Relaxed structures from a DFT study of these cases:
- B in place of one Rh atom in the top plane of the Rh(100) surface
- B in place of one Rh atom 1.8 Å below the Rh(100) surface
- B in place of one Rh atom 3.7 Å below the Rh(100) surface

They can include metastable forms, forms that only their symmetry keeps from distorting, and reference structures, such as a clean host or a free molecule. Many lattices were held, and may come from another functional. Learned potentials proposed many of the starting structures, and made any amorphous part.

A slab (1 B and 47 Rh atoms), relaxed in rev-vdW-DF2 with the first 16 atoms held:
48
Lattice="7.6136 0 0 0 7.6136 0 0 0 23" pbc="T T F"
Rh 1.903 0 5.5
Rh 5.71 0 5.5
Rh 0 1.903 5.5
Rh 3.807 1.903 5.5
Rh 1.903 3.807 5.5
Rh 5.71 3.807 5.5
Rh 0 5.71 5.5
Rh 3.807 5.71 5.5
Rh 0 0 7.403
Rh 3.807 0 7.403
Rh 1.903 1.903 7.403
Rh 5.71 1.903 7.403
Rh 0 3.807 7.403
Rh 3.807 3.807 7.403
Rh 1.903 5.71 7.403
Rh 5.71 5.71 7.403
Rh 1.901 0.007 9.3
Rh 5.711 0.005 9.295
Rh 3.809 1.904 9.292
Rh 7.611 1.904 9.292
Rh 1.901 3.8 9.3
Rh 5.711 3.802 9.295
Rh 3.814 5.71 9.304
Rh 7.611 5.71 9.296
Rh 1.906 1.904 11.202
Rh 5.706 1.904 11.218
Rh 3.808 3.82 11.223
Rh 7.612 3.81 11.22
Rh 1.901 5.71 11.228
Rh 5.716 5.71 11.215
Rh 3.808 7.601 11.223
Rh 7.612 7.611 11.22
Rh 0.009 1.903 13.09
Rh 3.801 1.903 13.076
Rh 1.892 3.823 13.123
Rh 5.711 3.811 13.113
Rh 0.025 5.71 13.124
Rh 3.774 5.71 13.105
Rh 1.892 7.597 13.123
Rh 5.711 7.609 13.113
Rh 7.608 0.03 14.921
Rh 1.88 1.903 14.92
Rh 5.731 1.903 14.934
Rh 7.608 3.777 14.921
Rh 3.782 0.089 15.017
Rh 3.782 3.718 15.017
Rh 5.828 5.71 15.021
B 3.789 5.71 15.214

A slab (1 B and 47 Rh atoms), relaxed in rev-vdW-DF2 with the first 16 atoms held:
48
Lattice="7.6136 0 0 0 7.6136 0 0 0 23" pbc="T T F"
Rh 1.903 0 5.5
Rh 5.71 0 5.5
Rh 0 1.903 5.5
Rh 3.807 1.903 5.5
Rh 1.903 3.807 5.5
Rh 5.71 3.807 5.5
Rh 0 5.71 5.5
Rh 3.807 5.71 5.5
Rh 0 0 7.403
Rh 3.807 0 7.403
Rh 1.903 1.903 7.403
Rh 5.71 1.903 7.403
Rh 0 3.807 7.403
Rh 3.807 3.807 7.403
Rh 1.903 5.71 7.403
Rh 5.71 5.71 7.403
Rh 5.71 0.003 9.294
Rh 3.81 1.903 9.294
Rh 7.611 1.903 9.294
Rh 1.903 3.811 9.297
Rh 5.71 3.804 9.294
Rh 0.004 5.71 9.297
Rh 3.803 5.71 9.297
Rh 1.903 7.61 9.297
Rh 3.809 0.002 11.214
Rh 7.612 0.002 11.214
Rh 1.903 1.903 11.177
Rh 5.71 1.903 11.226
Rh 3.809 3.805 11.214
Rh 7.612 3.805 11.214
Rh 1.903 5.71 11.23
Rh 5.71 5.71 11.177
Rh 0.012 1.904 13.1
Rh 3.795 1.903 13.1
Rh 5.71 3.819 13.1
Rh 5.71 7.602 13.1
Rh 1.903 0.03 13.173
Rh 1.903 3.777 13.173
Rh 3.836 5.71 13.174
Rh 7.583 5.71 13.173
B 1.903 5.71 13.869
Rh 5.71 1.904 14.94
Rh 3.86 0.054 14.974
Rh 7.56 0.054 14.974
Rh 1.903 1.903 14.97
Rh 3.861 3.753 14.974
Rh 7.559 3.753 14.974
Rh 5.71 5.71 14.97

A slab (1 B and 47 Rh atoms), relaxed in rev-vdW-DF2 with the first 16 atoms held:
48
Lattice="7.6136 0 0 0 7.6136 0 0 0 23" pbc="T T F"
Rh 1.903 0 5.5
Rh 5.71 0 5.5
Rh 0 1.903 5.5
Rh 3.807 1.903 5.5
Rh 1.903 3.807 5.5
Rh 5.71 3.807 5.5
Rh 0 5.71 5.5
Rh 3.807 5.71 5.5
Rh 0 0 7.403
Rh 3.807 0 7.403
Rh 1.903 1.903 7.403
Rh 5.71 1.903 7.403
Rh 0 3.807 7.403
Rh 3.807 3.807 7.403
Rh 1.903 5.71 7.403
Rh 5.71 5.71 7.403
Rh 1.904 -0.001 9.29
Rh 5.709 -0.001 9.29
Rh 0 1.903 9.299
Rh 3.807 1.903 9.296
Rh 1.904 3.808 9.29
Rh 5.709 3.808 9.29
Rh 0 5.71 9.296
Rh 3.807 5.71 9.291
Rh 0 0.026 11.222
Rh 3.807 0.001 11.205
Rh 1.878 1.903 11.222
Rh 5.736 1.903 11.222
Rh 0 3.781 11.222
Rh 3.807 3.806 11.205
Rh 1.902 5.71 11.205
Rh 5.711 5.71 11.205
Rh 1.875 0.028 13.092
Rh 5.739 0.028 13.092
Rh 3.807 1.904 13.07
Rh 1.875 3.778 13.092
Rh 5.739 3.778 13.092
Rh 0 5.71 13.07
Rh 3.807 5.71 13.074
B -0.001 1.904 14.734
Rh 3.807 3.842 14.916
Rh 1.938 5.71 14.916
Rh 5.675 5.71 14.916
Rh 3.807 7.579 14.917
Rh 1.999 1.904 14.967
Rh 5.613 1.904 14.967
Rh 0 3.903 14.967
Rh 0 7.517 14.967

A slab (1 B and 47 Rh atoms), relaxed in rev-vdW-DF2 with the first 16 atoms held:
48
Lattice="7.6136 0 0 0 7.6136 0 0 0 23" pbc="T T F"
Rh 1.903 0 5.5
Rh 5.71 0 5.5
Rh 0 1.903 5.5
Rh 3.807 1.903 5.5
Rh 1.903 3.807 5.5
Rh 5.71 3.807 5.5
Rh 0 5.71 5.5
Rh 3.807 5.71 5.5
Rh 0 0 7.403
Rh 3.807 0 7.403
Rh 1.903 1.903 7.403
Rh 5.71 1.903 7.403
Rh 0 3.807 7.403
Rh 3.807 3.807 7.403
Rh 1.903 5.71 7.403
Rh 5.71 5.71 7.403
Rh 1.907 0.009 9.284
Rh 5.707 0.009 9.284
Rh 0 1.91 9.316
Rh 3.807 1.904 9.287
Rh 1.892 3.786 9.311
Rh 5.722 3.786 9.311
Rh 0 5.677 9.264
Rh 3.807 5.706 9.289
Rh 0 0.008 11.212
Rh 3.807 0.047 11.216
Rh 1.882 1.904 11.209
Rh 5.732 1.904 11.209
Rh 3.807 3.774 11.215
B 0 5.031 11.223
Rh 1.962 5.691 11.209
Rh 5.652 5.691 11.209
Rh 1.905 0.007 13.134
Rh 5.709 0.007 13.134
Rh 0 1.925 13.086
Rh 3.807 1.903 13.122
Rh 1.871 3.789 13.098
Rh 5.742 3.789 13.098
Rh 3.807 5.712 13.121
Rh 0 5.674 13.17
Rh 1.908 1.907 14.947
Rh 5.706 1.907 14.947
Rh 3.807 3.808 14.92
Rh 3.807 7.609 14.948
Rh 0 0.034 14.953
Rh 0 3.777 14.955
Rh 1.908 5.707 14.954
Rh 5.706 5.707 14.954

A slab (1 B and 47 Rh atoms), relaxed in rev-vdW-DF2 with the first 16 atoms held:
48
Lattice="7.6136 0 0 0 7.6136 0 0 0 23" pbc="T T F"
Rh 1.903 0 5.5
Rh 5.71 0 5.5
Rh 0 1.903 5.5
Rh 3.807 1.903 5.5
Rh 1.903 3.807 5.5
Rh 5.71 3.807 5.5
Rh 0 5.71 5.5
Rh 3.807 5.71 5.5
Rh 0 0 7.403
Rh 3.807 0 7.403
Rh 1.903 1.903 7.403
Rh 5.71 1.903 7.403
Rh 0 3.807 7.403
Rh 3.807 3.807 7.403
Rh 1.903 5.71 7.403
Rh 5.71 5.71 7.403
Rh 1.903 0 9.304
Rh 5.71 0 9.304
Rh 3.807 1.904 9.304
Rh 3.807 5.71 9.304
Rh 0 1.869 9.351
Rh 1.938 3.807 9.351
Rh 5.676 3.807 9.351
Rh 0 5.745 9.351
B 0 3.807 10.072
Rh 3.807 0 11.231
Rh 1.906 1.901 11.248
Rh 5.708 1.901 11.248
Rh 1.906 5.713 11.248
Rh 5.708 5.713 11.248
Rh 0 0 11.255
Rh 3.807 3.807 11.255
Rh 1.906 0 13.145
Rh 5.707 0 13.145
Rh 0 1.939 13.111
Rh 3.807 1.901 13.145
Rh 1.868 3.807 13.111
Rh 5.745 3.807 13.111
Rh 0 5.675 13.111
Rh 3.807 5.713 13.145
Rh 0 0 14.938
Rh 3.807 3.807 14.938
Rh 3.807 0 14.964
Rh 1.896 1.91 14.963
Rh 5.717 1.91 14.963
Rh 0 3.807 14.96
Rh 1.896 5.703 14.963
Rh 5.717 5.703 14.963
